Relaxed structures from a DFT study of Ga in place of Al at the 180° domain wall on (10-10) in wurtzite AlN

They can include metastable forms and reference structures, such as a clean host or a free molecule. Learned potentials proposed many of the starting structures, and made any amorphous part.

The defect with the wall at one place (Al107GaN108), relaxed in r2SCAN+rVV10:
216
Lattice="9.9454 0 0 0 9.3111 0 -0.0006 1.5534 24.2525" pbc="T T T"
N 2.712 2.242 0.939
Al 4.632 2.242 0.946
N 7.684 2.242 0.94
Al 9.604 2.242 0.946
N 2.712 5.346 0.94
Al 4.632 5.346 0.946
N 7.684 5.346 0.941
Al 9.604 5.346 0.948
N 2.712 8.449 0.939
Al 4.632 8.449 0.945
N 7.684 8.449 0.94
Al 9.604 8.449 0.946
N 0.242 0.69 1.814
Al 2.13 0.69 1.802
N 5.215 0.69 1.813
Al 7.102 0.69 1.802
N 0.242 3.793 1.814
Al 2.13 3.794 1.802
N 5.214 3.793 1.814
Al 7.102 3.793 1.802
N 0.242 6.898 1.814
Al 2.13 6.898 1.802
N 5.214 6.898 1.814
Al 7.102 6.898 1.802
N 2.721 0.69 3.601
Al 4.617 0.69 3.609
N 7.694 0.69 3.601
Al 9.59 0.69 3.609
N 2.721 3.794 3.601
Al 4.617 3.794 3.609
N 7.694 3.794 3.602
Al 9.59 3.794 3.609
N 2.721 6.898 3.601
Al 4.617 6.898 3.609
N 7.694 6.898 3.602
Al 9.59 6.898 3.609
N 0.235 2.242 4.498
Al 2.131 2.242 4.49
N 5.207 2.242 4.497
Al 7.104 2.242 4.49
N 0.235 5.346 4.497
Al 2.131 5.346 4.49
N 5.207 5.346 4.497
Al 7.104 5.346 4.49
N 0.235 8.45 4.497
Al 2.131 8.45 4.49
N 5.207 8.45 4.497
Al 7.104 8.45 4.49
N 2.728 2.242 6.285
Al 4.616 2.242 6.297
N 7.701 2.242 6.285
Al 9.589 2.242 6.297
N 2.728 5.346 6.285
Al 4.616 5.346 6.297
N 7.701 5.346 6.285
Al 9.589 5.346 6.297
N 2.728 8.45 6.285
Al 4.616 8.45 6.297
N 7.701 8.45 6.285
Al 9.589 8.45 6.297
N 0.225 0.69 7.159
Al 2.145 0.69 7.153
N 5.198 0.69 7.159
Al 7.118 0.69 7.153
N 0.225 3.794 7.159
Al 2.145 3.794 7.153
N 5.198 3.794 7.159
Al 7.118 3.794 7.153
N 0.226 6.898 7.158
Al 2.146 6.898 7.152
N 5.198 6.898 7.159
Al 7.118 6.898 7.153
Al 0.324 0.691 9.037
N 2.244 0.691 9.031
Al 5.297 0.691 9.038
N 7.216 0.691 9.031
Al 0.324 3.794 9.037
N 2.244 3.794 9.031
Al 5.297 3.794 9.038
N 7.217 3.794 9.031
Al 0.324 6.898 9.036
N 2.244 6.898 9.031
Al 5.297 6.898 9.037
N 7.216 6.898 9.031
Al 2.825 2.242 9.895
N 4.713 2.242 9.905
Al 7.798 2.242 9.895
N 9.686 2.242 9.904
Al 2.826 5.346 9.894
N 4.713 5.346 9.905
Al 7.798 5.346 9.894
N 9.686 5.347 9.903
Al 2.826 8.45 9.894
N 4.714 8.45 9.905
Al 7.798 8.45 9.894
N 9.686 8.449 9.903
Al 0.339 2.243 11.698
N 2.234 2.243 11.693
Al 5.312 2.243 11.7
N 7.208 2.243 11.694
Al 0.34 5.348 11.696
N 2.235 5.347 11.693
Al 5.312 5.347 11.699
N 7.207 5.347 11.693
Al 0.339 8.448 11.696
N 2.235 8.449 11.693
Al 5.312 8.45 11.699
N 7.207 8.449 11.693
Al 2.821 3.795 12.587
N 4.72 3.795 12.589
Al 7.795 3.796 12.587
N 9.693 3.797 12.584
Al 2.822 6.898 12.588
N 4.721 6.898 12.59
Al 7.794 6.898 12.588
N 9.694 6.898 12.589
Al 2.822 10.001 12.587
N 4.72 10.001 12.589
Al 7.795 10.001 12.587
N 9.693 9.999 12.584
Al 0.338 3.8 14.374
N 2.236 3.794 14.382
Al 5.311 3.797 14.381
N 7.205 3.798 14.379
Al 0.337 6.898 14.382
N 2.234 6.898 14.382
Al 5.31 6.898 14.383
N 7.208 6.898 14.381
Al 0.338 9.997 14.375
N 2.236 10.003 14.382
Al 5.311 9.999 14.381
N 7.205 9.999 14.379
N 9.677 2.243 15.233
Al 2.836 2.243 15.27
N 4.73 2.243 15.274
Al 7.786 2.243 15.273
Al 2.823 5.346 15.278
N 4.72 5.347 15.279
Al 7.796 5.347 15.278
N 9.695 5.346 15.279
N 4.72 8.45 15.279
Al 2.823 8.45 15.278
Al 7.796 8.45 15.278
N 9.695 8.451 15.279
Ga 0.345 2.243 17.071
N 2.293 2.243 17.07
Al 5.309 2.243 17.072
N 7.209 2.243 17.071
N 2.236 5.346 17.071
Al 5.31 5.349 17.07
N 7.205 5.35 17.069
Al 0.338 5.353 17.071
Al 0.338 8.444 17.071
Al 5.31 8.448 17.07
N 7.205 8.448 17.069
N 2.236 8.451 17.071
Al 2.836 3.802 17.971
N 4.731 3.798 17.97
Al 7.786 3.799 17.969
N 9.677 3.832 17.991
Al 2.823 6.899 17.967
N 4.72 6.899 17.969
Al 7.796 6.899 17.966
N 9.694 6.899 17.969
Al 2.836 9.996 17.971
N 4.73 9.999 17.97
Al 7.786 9.999 17.969
N 9.677 9.965 17.991
Al 0.336 3.799 19.771
N 2.235 3.796 19.759
Al 5.309 3.796 19.765
N 7.205 3.795 19.764
Al 0.334 6.899 19.764
N 2.234 6.899 19.76
Al 5.308 6.899 19.762
N 7.207 6.899 19.76
Al 0.336 9.998 19.771
N 2.235 10.002 19.759
Al 5.309 10.002 19.765
N 7.205 10.002 19.764
Al 2.826 2.243 20.65
N 4.72 2.243 20.657
Al 7.799 2.243 20.651
N 9.695 2.243 20.657
Al 2.825 5.348 20.652
N 4.72 5.348 20.658
Al 7.799 5.347 20.652
N 9.694 5.35 20.663
Al 2.825 8.45 20.652
N 4.72 8.45 20.658
Al 7.799 8.45 20.652
N 9.694 8.448 20.663
N 2.227 2.243 22.445
N 7.2 2.243 22.446
N 2.227 5.347 22.446
N 7.2 5.348 22.447
N 2.227 8.45 22.446
N 7.2 8.45 22.447
Al 0.339 2.243 22.457
Al 5.312 2.243 22.456
Al 0.339 5.348 22.46
Al 5.312 5.347 22.456
Al 0.339 8.449 22.46
Al 5.312 8.45 22.457
Al 2.811 3.795 23.313
N 4.73 3.795 23.32
Al 7.783 3.795 23.314
N 9.703 3.795 23.321
Al 2.811 6.899 23.314
N 4.73 6.899 23.32
Al 7.783 6.899 23.315
N 9.703 6.899 23.324
Al 2.811 10.003 23.313
N 4.73 10.003 23.32
Al 7.783 10.002 23.314
N 9.703 10.003 23.321

The defect with the wall at one place (Al107GaN108), relaxed in r2SCAN+rVV10:
216
Lattice="9.9454 0 0 0 9.3111 0 -0.0006 1.5534 24.2525" pbc="T T T"
N 2.724 2.241 0.939
Al 4.643 2.241 0.945
N 7.696 2.241 0.939
Al 9.616 2.241 0.944
N 2.724 5.345 0.94
Al 4.643 5.345 0.946
N 7.696 5.345 0.94
Al 9.616 5.345 0.945
N 2.724 8.448 0.94
Al 4.643 8.448 0.946
N 7.696 8.449 0.94
Al 9.616 8.449 0.945
N 0.254 0.69 1.812
Al 2.142 0.69 1.802
N 5.227 0.69 1.813
Al 7.115 0.69 1.803
N 0.254 3.792 1.812
Al 2.142 3.793 1.802
N 5.227 3.793 1.813
Al 7.115 3.793 1.803
N 0.254 6.897 1.812
Al 2.142 6.897 1.803
N 5.227 6.897 1.814
Al 7.115 6.897 1.803
N 2.733 0.69 3.601
Al 4.628 0.69 3.607
N 7.705 0.69 3.601
Al 9.601 0.691 3.605
N 2.733 3.793 3.601
Al 4.628 3.793 3.607
N 7.705 3.792 3.601
Al 9.6 3.792 3.605
N 2.732 6.897 3.602
Al 4.628 6.897 3.608
N 7.706 6.897 3.602
Al 9.601 6.897 3.606
N 0.247 2.241 4.498
Al 2.146 2.241 4.496
N 5.219 2.241 4.499
Al 7.118 2.241 4.497
N 0.246 5.342 4.492
Al 2.145 5.344 4.495
N 5.22 5.344 4.497
Al 7.118 5.344 4.495
Al 2.145 8.45 4.495
N 5.22 8.449 4.497
Al 7.118 8.449 4.495
N 0.246 8.451 4.492
N 2.732 2.241 6.29
Al 4.63 2.241 6.291
N 7.706 2.241 6.29
Al 9.603 2.241 6.29
N 2.735 5.342 6.288
Al 4.629 5.342 6.289
N 7.704 5.346 6.29
Al 9.602 5.34 6.283
N 7.704 8.448 6.29
N 2.735 8.452 6.288
Al 4.629 8.452 6.289
Al 9.602 8.454 6.283
N 0.263 6.897 7.142
N 0.245 0.689 7.187
Al 2.144 0.69 7.186
N 5.22 0.69 7.187
Al 7.117 0.689 7.186
N 0.245 3.794 7.187
Al 2.144 3.793 7.186
N 5.22 3.793 7.187
Al 7.117 3.793 7.186
Al 2.154 6.897 7.182
N 5.21 6.897 7.183
Al 7.104 6.897 7.178
N 2.735 0.693 8.977
Al 4.63 0.693 8.979
N 7.704 0.689 8.979
Al 9.602 0.696 8.979
N 2.735 3.791 8.977
Al 4.63 3.791 8.979
N 7.704 3.794 8.979
Al 9.602 3.787 8.979
N 2.731 6.897 8.979
Al 4.63 6.897 8.98
N 7.647 6.897 8.979
Ga 9.595 6.897 8.98
N 0.246 2.242 9.877
Al 2.143 2.242 9.874
N 5.22 2.242 9.877
Al 7.117 2.241 9.876
N 0.263 5.308 9.899
Al 2.154 5.342 9.877
N 5.209 5.342 9.878
Al 7.104 5.339 9.879
N 0.263 8.486 9.899
Al 2.154 8.453 9.877
N 5.209 8.453 9.878
Al 7.103 8.456 9.879
N 2.732 2.242 11.668
Al 4.631 2.242 11.67
N 7.706 2.242 11.668
Al 9.605 2.242 11.672
N 2.735 5.345 11.673
Al 4.631 5.345 11.674
N 7.704 5.345 11.668
Al 9.603 5.341 11.679
N 2.735 8.45 11.673
Al 4.631 8.45 11.674
N 7.704 8.45 11.668
Al 9.603 8.453 11.679
N 0.246 3.791 12.571
Al 2.141 3.793 12.561
N 5.219 3.793 12.566
Al 7.114 3.793 12.56
N 0.245 6.897 12.566
Al 2.141 6.897 12.559
N 5.219 6.897 12.566
Al 7.114 6.897 12.559
N 0.246 10.004 12.571
Al 2.141 10.002 12.561
N 5.219 10.002 12.566
Al 7.114 10.002 12.56
N 2.74 3.793 14.355
Al 4.628 3.793 14.365
N 7.712 3.794 14.354
Al 9.6 3.793 14.368
N 2.739 6.897 14.354
Al 4.628 6.897 14.364
N 7.713 6.897 14.353
Al 9.6 6.897 14.365
N 2.74 10.002 14.355
Al 4.628 10.002 14.365
N 7.712 10.001 14.354
Al 9.6 10.002 14.368
N 0.236 2.242 15.232
Al 2.156 2.242 15.223
N 5.209 2.242 15.229
Al 7.129 2.242 15.222
N 0.236 5.346 15.229
Al 2.156 5.346 15.222
N 5.209 5.346 15.228
Al 7.129 5.346 15.222
N 0.236 8.449 15.229
Al 2.157 8.45 15.222
N 5.209 8.449 15.228
Al 7.129 8.449 15.222
Al 0.336 2.242 17.109
N 2.256 2.242 17.101
Al 5.308 2.242 17.107
N 7.228 2.242 17.101
Al 0.336 5.346 17.107
N 2.256 5.346 17.1
Al 5.308 5.346 17.106
N 7.228 5.346 17.1
Al 0.336 8.45 17.107
N 2.256 8.45 17.1
Al 5.308 8.45 17.106
N 7.228 8.45 17.1
Al 2.838 3.794 17.963
N 4.725 3.794 17.974
Al 7.81 3.794 17.963
N 9.698 3.794 17.975
Al 2.838 6.898 17.963
N 4.725 6.898 17.974
Al 7.81 6.898 17.962
N 9.698 6.898 17.974
Al 2.838 10.001 17.963
N 4.725 10.001 17.974
Al 7.81 10.001 17.963
N 9.698 10.001 17.975
Al 0.35 3.794 19.77
N 2.246 3.794 19.762
Al 5.322 3.794 19.77
N 7.219 3.794 19.762
Al 0.35 6.898 19.77
N 2.246 6.898 19.762
Al 5.322 6.898 19.77
N 7.219 6.898 19.762
Al 0.35 10.001 19.77
N 2.246 10.002 19.762
Al 5.323 10.001 19.77
N 7.219 10.001 19.762
Al 2.836 2.242 20.651
N 4.733 2.242 20.658
Al 7.809 2.242 20.65
N 9.705 2.242 20.658
Al 2.836 5.346 20.651
N 4.732 5.346 20.658
Al 7.809 5.346 20.65
N 9.705 5.346 20.658
Al 2.836 8.45 20.651
N 4.732 8.45 20.658
Al 7.809 8.45 20.651
N 9.705 8.45 20.658
N 2.239 2.242 22.446
N 7.211 2.242 22.446
N 2.239 5.346 22.446
N 7.211 5.346 22.446
N 2.239 8.45 22.446
N 7.211 8.45 22.446
Al 0.351 2.242 22.457
Al 5.324 2.242 22.457
Al 0.351 5.346 22.457
Al 5.324 5.346 22.457
Al 0.351 8.45 22.458
Al 5.324 8.45 22.458
Al 2.822 3.794 23.313
N 4.742 3.794 23.32
Al 7.794 3.794 23.313
N 9.714 3.794 23.319
Al 2.822 6.898 23.314
N 4.742 6.898 23.32
Al 7.794 6.898 23.314
N 9.714 6.898 23.32
Al 2.822 10.002 23.314
N 4.742 10.002 23.32
Al 7.794 10.002 23.314
N 9.714 10.002 23.32

The defect with the wall at one place (Al107GaN108), relaxed in r2SCAN+rVV10:
216
Lattice="9.9454 0 0 0 9.3111 0 -0.0006 1.5534 24.2525" pbc="T T T"
N 2.711 2.242 0.937
Al 4.631 2.242 0.944
N 7.684 2.242 0.937
Al 9.604 2.242 0.944
N 2.711 5.346 0.937
Al 4.631 5.346 0.944
N 7.684 5.346 0.937
Al 9.604 5.346 0.944
N 2.711 8.45 0.938
Al 4.631 8.45 0.944
N 7.684 8.45 0.938
Al 9.604 8.45 0.944
N 0.242 0.69 1.811
Al 2.129 0.69 1.8
N 5.214 0.69 1.811
Al 7.102 0.69 1.8
N 0.242 3.794 1.81
Al 2.129 3.794 1.799
N 5.214 3.794 1.811
Al 7.102 3.794 1.8
N 0.242 6.898 1.811
Al 2.129 6.898 1.8
N 5.214 6.898 1.811
Al 7.102 6.898 1.8
N 2.721 0.691 3.599
Al 4.617 0.691 3.607
N 7.694 0.691 3.599
Al 9.59 0.691 3.606
N 2.721 3.794 3.599
Al 4.617 3.794 3.606
N 7.693 3.794 3.599
Al 9.59 3.794 3.605
N 2.721 6.898 3.599
Al 4.617 6.898 3.607
N 7.694 6.898 3.599
Al 9.59 6.898 3.606
N 0.235 2.243 4.494
Al 2.131 2.243 4.487
N 5.207 2.243 4.495
Al 7.103 2.243 4.487
N 0.235 5.345 4.494
Al 2.131 5.346 4.487
N 5.207 5.346 4.495
Al 7.104 5.346 4.487
N 0.234 8.45 4.495
Al 2.131 8.45 4.487
N 5.208 8.45 4.495
Al 7.104 8.45 4.488
N 2.729 2.244 6.283
Al 4.616 2.243 6.294
N 7.701 2.243 6.283
Al 9.588 2.244 6.292
N 2.729 5.345 6.283
Al 4.616 5.346 6.294
N 7.701 5.346 6.283
Al 9.588 5.345 6.292
N 2.729 8.45 6.283
Al 4.616 8.45 6.294
N 7.701 8.45 6.284
Al 9.589 8.45 6.295
Al 2.147 0.691 7.149
Al 2.147 6.898 7.149
N 0.227 0.693 7.152
N 5.197 0.691 7.156
Al 7.117 0.691 7.151
N 0.225 3.794 7.157
Al 2.145 3.794 7.152
N 5.198 3.794 7.158
Al 7.118 3.794 7.152
N 0.227 6.896 7.152
N 5.197 6.898 7.156
Al 7.117 6.897 7.151
Al 0.324 0.696 9.028
N 2.244 0.691 9.029
Al 5.297 0.694 9.035
N 7.213 0.695 9.029
Al 0.323 3.795 9.036
N 2.242 3.795 9.031
Al 5.296 3.795 9.037
N 7.217 3.795 9.03
Al 0.324 6.894 9.028
N 2.244 6.899 9.029
Al 5.297 6.895 9.035
N 7.213 6.895 9.029
Al 2.824 2.243 9.895
N 4.712 2.244 9.905
Al 7.797 2.243 9.895
N 9.686 2.242 9.906
Al 2.824 5.347 9.895
N 4.711 5.346 9.905
Al 7.797 5.346 9.895
N 9.686 5.347 9.906
Al 2.837 8.45 9.886
N 4.721 8.45 9.901
Al 7.787 8.45 9.89
N 9.668 8.45 9.86
Al 0.339 2.249 11.7
N 2.234 2.242 11.694
Al 5.312 2.246 11.699
N 7.204 2.246 11.693
Al 0.34 5.34 11.7
N 2.234 5.347 11.694
Al 5.311 5.344 11.699
N 7.203 5.344 11.693
Ga 0.347 8.45 11.7
N 2.292 8.451 11.693
Al 5.311 8.45 11.7
N 7.207 8.45 11.694
Al 2.82 3.795 12.59
N 4.718 3.795 12.592
Al 7.793 3.795 12.589
N 9.692 3.795 12.593
Al 2.833 6.892 12.593
N 4.728 6.895 12.594
Al 7.783 6.895 12.592
N 9.675 6.862 12.614
Al 2.833 10.009 12.593
N 4.729 10.006 12.594
Al 7.783 10.006 12.592
N 9.675 10.039 12.614
Al 0.334 3.795 14.386
N 2.232 3.795 14.384
Al 5.308 3.795 14.385
N 7.206 3.795 14.384
Al 0.336 6.894 14.394
N 2.234 6.898 14.383
Al 5.309 6.898 14.388
N 7.204 6.898 14.388
Al 0.336 10.007 14.393
N 2.234 10.003 14.383
Al 5.309 10.003 14.388
N 7.204 10.003 14.388
Al 2.821 2.244 15.281
N 4.719 2.244 15.281
Al 7.794 2.244 15.281
N 9.692 2.246 15.287
Al 2.821 5.346 15.281
N 4.719 5.346 15.281
Al 7.794 5.346 15.281
N 9.692 5.344 15.287
Al 2.821 8.451 15.279
N 4.718 8.451 15.281
Al 7.794 8.451 15.28
N 9.693 8.451 15.281
Al 0.335 2.244 17.076
N 2.233 2.244 17.073
Al 5.308 2.244 17.073
N 7.206 2.244 17.073
Al 0.335 5.346 17.076
N 2.233 5.347 17.073
Al 5.308 5.347 17.073
N 7.205 5.346 17.073
Al 0.335 8.451 17.074
N 2.233 8.451 17.072
Al 5.308 8.451 17.073
N 7.206 8.451 17.073
Al 2.822 3.795 17.968
N 4.72 3.795 17.969
Al 7.795 3.795 17.969
N 9.692 3.795 17.972
Al 2.822 6.899 17.967
N 4.72 6.899 17.968
Al 7.795 6.899 17.968
N 9.692 6.899 17.969
Al 2.822 10.002 17.967
N 4.72 10.002 17.968
Al 7.795 10.003 17.968
N 9.692 10.003 17.969
Al 0.334 3.795 19.764
N 2.233 3.795 19.761
Al 5.307 3.795 19.762
N 7.206 3.795 19.761
Al 0.334 6.899 19.762
N 2.233 6.899 19.76
Al 5.307 6.899 19.762
N 7.206 6.899 19.76
Al 0.334 10.003 19.762
N 2.233 10.003 19.76
Al 5.307 10.003 19.762
N 7.206 10.003 19.76
Al 2.825 2.243 20.65
N 4.72 2.243 20.656
Al 7.797 2.243 20.651
N 9.693 2.243 20.657
Al 2.825 5.347 20.65
N 4.72 5.347 20.656
Al 7.797 5.347 20.651
N 9.693 5.347 20.657
Al 2.825 8.451 20.65
N 4.72 8.451 20.656
Al 7.797 8.451 20.65
N 9.693 8.451 20.656
N 2.226 2.244 22.444
N 7.199 2.244 22.444
N 2.226 5.347 22.444
N 7.199 5.347 22.444
N 2.226 8.451 22.444
N 7.199 8.451 22.444
Al 0.338 2.243 22.455
Al 5.311 2.244 22.455
Al 0.338 5.347 22.455
Al 5.311 5.347 22.455
Al 0.338 8.451 22.455
Al 5.311 8.451 22.454
Al 2.81 3.795 23.312
N 4.729 3.795 23.318
Al 7.782 3.795 23.312
N 9.702 3.795 23.318
Al 2.81 6.899 23.312
N 4.729 6.899 23.318
Al 7.782 6.899 23.312
N 9.702 6.899 23.318
Al 2.81 10.003 23.312
N 4.729 10.003 23.318
Al 7.782 10.003 23.312
N 9.702 10.003 23.318

The defect with the wall at one place (Al107GaN108), relaxed in r2SCAN+rVV10:
216
Lattice="9.9454 0 0 0 9.3111 0 -0.0006 1.5534 24.2525" pbc="T T T"
N 2.712 2.242 0.937
Al 4.632 2.242 0.943
N 7.684 2.242 0.938
Al 9.604 2.242 0.943
N 2.712 5.346 0.937
Al 4.632 5.346 0.943
N 7.684 5.346 0.938
Al 9.604 5.346 0.943
N 2.712 8.449 0.937
Al 4.632 8.449 0.943
N 7.684 8.449 0.938
Al 9.604 8.449 0.943
N 0.242 0.69 1.811
Al 2.13 0.69 1.8
N 5.215 0.69 1.811
Al 7.103 0.69 1.801
N 0.242 3.794 1.81
Al 2.13 3.794 1.8
N 5.215 3.794 1.811
Al 7.103 3.794 1.801
N 0.242 6.897 1.811
Al 2.13 6.898 1.8
N 5.215 6.898 1.811
Al 7.103 6.898 1.801
N 2.722 0.69 3.599
Al 4.617 0.69 3.606
N 7.694 0.69 3.6
Al 9.59 0.69 3.605
N 2.722 3.794 3.598
Al 4.617 3.794 3.605
N 7.694 3.794 3.599
Al 9.589 3.794 3.603
N 2.722 6.898 3.599
Al 4.617 6.898 3.606
N 7.694 6.898 3.6
Al 9.59 6.898 3.605
N 0.236 2.243 4.493
Al 2.135 2.243 4.491
N 5.208 2.242 4.495
Al 7.107 2.242 4.493
N 0.236 5.345 4.493
Al 2.135 5.345 4.491
N 5.208 5.346 4.495
Al 7.107 5.346 4.493
N 0.236 8.45 4.494
Al 2.135 8.45 4.492
N 5.208 8.45 4.495
Al 7.107 8.45 4.493
N 2.723 2.243 6.285
Al 4.621 2.243 6.289
N 7.695 2.243 6.287
Al 9.593 2.244 6.286
N 2.723 5.345 6.285
Al 4.621 5.346 6.289
N 7.695 5.346 6.287
Al 9.593 5.344 6.286
N 2.722 8.45 6.286
Al 4.621 8.45 6.29
N 7.696 8.45 6.287
Al 9.594 8.45 6.288
N 0.236 0.693 7.177
Al 2.132 0.692 7.174
N 5.21 0.691 7.182
Al 7.104 0.69 7.177
N 0.236 3.794 7.183
Al 2.131 3.794 7.176
N 5.208 3.794 7.183
Al 7.104 3.794 7.178
N 0.236 6.895 7.177
Al 2.132 6.897 7.174
N 5.21 6.898 7.182
Al 7.104 6.898 7.177
N 2.734 0.694 8.966
Al 4.62 0.692 8.981
N 7.702 0.691 8.973
Al 9.59 0.697 8.973
N 2.728 3.794 8.971
Al 4.616 3.794 8.982
N 7.702 3.794 8.972
Al 9.59 3.794 8.982
N 2.734 6.894 8.966
Al 4.62 6.897 8.981
N 7.702 6.897 8.973
Al 9.589 6.891 8.973
N 0.227 2.242 9.846
Al 2.148 2.241 9.839
N 5.198 2.243 9.846
Al 7.117 2.243 9.842
N 0.227 5.346 9.846
Al 2.148 5.347 9.839
N 5.198 5.345 9.846
Al 7.117 5.345 9.842
N 0.244 8.45 9.799
Al 2.158 8.45 9.831
N 5.199 8.45 9.846
Al 7.118 8.45 9.844
N 2.244 2.243 11.718
Al 5.296 2.246 11.725
N 7.212 2.246 11.72
Al 0.325 2.251 11.724
Al 0.325 5.339 11.724
N 2.244 5.347 11.718
Al 5.295 5.344 11.725
N 7.212 5.343 11.72
Ga 0.311 8.45 11.732
N 2.302 8.45 11.704
Al 5.29 8.45 11.726
N 7.214 8.45 11.724
Al 2.823 3.795 12.585
N 4.71 3.795 12.596
Al 7.797 3.795 12.585
N 9.685 3.795 12.597
Al 2.834 6.894 12.584
N 4.72 6.894 12.598
Al 7.783 6.894 12.589
N 9.666 6.859 12.62
Al 2.834 10.006 12.584
N 4.72 10.006 12.598
Al 7.783 10.007 12.589
N 9.666 10.042 12.62
Al 0.336 3.795 14.392
N 2.232 3.795 14.383
Al 5.31 3.795 14.39
N 7.205 3.795 14.385
Al 0.338 6.894 14.4
N 2.233 6.899 14.381
Al 5.309 6.898 14.393
N 7.202 6.898 14.39
Al 0.338 10.007 14.4
N 2.233 10.002 14.381
Al 5.309 10.003 14.393
N 7.202 10.003 14.39
Al 2.819 2.244 15.278
N 4.717 2.244 15.282
Al 7.792 2.244 15.281
N 9.691 2.246 15.287
Al 2.819 5.346 15.278
N 4.717 5.346 15.282
Al 7.792 5.346 15.281
N 9.691 5.344 15.287
Al 2.819 8.45 15.277
N 4.717 8.45 15.281
Al 7.792 8.45 15.28
N 9.692 8.45 15.281
Al 0.335 2.244 17.078
N 2.232 2.243 17.072
Al 5.307 2.244 17.075
N 7.205 2.244 17.074
Al 0.335 5.346 17.078
N 2.232 5.347 17.072
Al 5.307 5.346 17.075
N 7.205 5.346 17.074
Al 0.334 8.45 17.075
N 2.232 8.45 17.071
Al 5.307 8.45 17.074
N 7.205 8.451 17.074
Al 2.821 3.795 17.967
N 4.719 3.795 17.97
Al 7.794 3.795 17.969
N 9.691 3.795 17.973
Al 2.821 6.899 17.967
N 4.719 6.899 17.969
Al 7.793 6.899 17.968
N 9.691 6.899 17.97
Al 2.821 10.002 17.967
N 4.719 10.002 17.969
Al 7.794 10.003 17.968
N 9.691 10.002 17.97
Al 0.334 3.795 19.764
N 2.233 3.795 19.76
Al 5.306 3.795 19.763
N 7.205 3.795 19.762
Al 0.334 6.899 19.763
N 2.233 6.899 19.76
Al 5.306 6.899 19.762
N 7.205 6.899 19.761
Al 0.334 10.002 19.763
N 2.233 10.002 19.76
Al 5.306 10.002 19.762
N 7.205 10.003 19.761
Al 2.824 8.451 20.65
Al 2.824 2.243 20.65
N 4.72 2.243 20.656
Al 7.797 2.243 20.651
N 9.692 2.243 20.657
Al 2.824 5.347 20.65
N 4.72 5.347 20.656
Al 7.797 5.347 20.651
N 9.692 5.347 20.657
N 4.72 8.451 20.656
Al 7.797 8.451 20.651
N 9.692 8.451 20.656
N 2.226 2.243 22.444
N 7.199 2.243 22.445
N 2.226 5.347 22.444
N 7.199 5.347 22.445
N 2.226 8.451 22.444
N 7.199 8.451 22.444
Al 0.338 2.243 22.455
Al 5.311 2.243 22.455
Al 0.338 5.347 22.455
Al 5.311 5.347 22.455
Al 0.338 8.451 22.455
Al 5.311 8.451 22.454
Al 2.81 3.795 23.312
N 4.729 3.795 23.318
Al 7.782 3.795 23.312
N 9.702 3.795 23.318
Al 2.81 6.899 23.312
N 4.729 6.899 23.318
Al 7.782 6.899 23.312
N 9.702 6.899 23.318
Al 2.81 10.003 23.312
N 4.729 10.003 23.318
Al 7.782 10.003 23.312
N 9.702 10.003 23.318
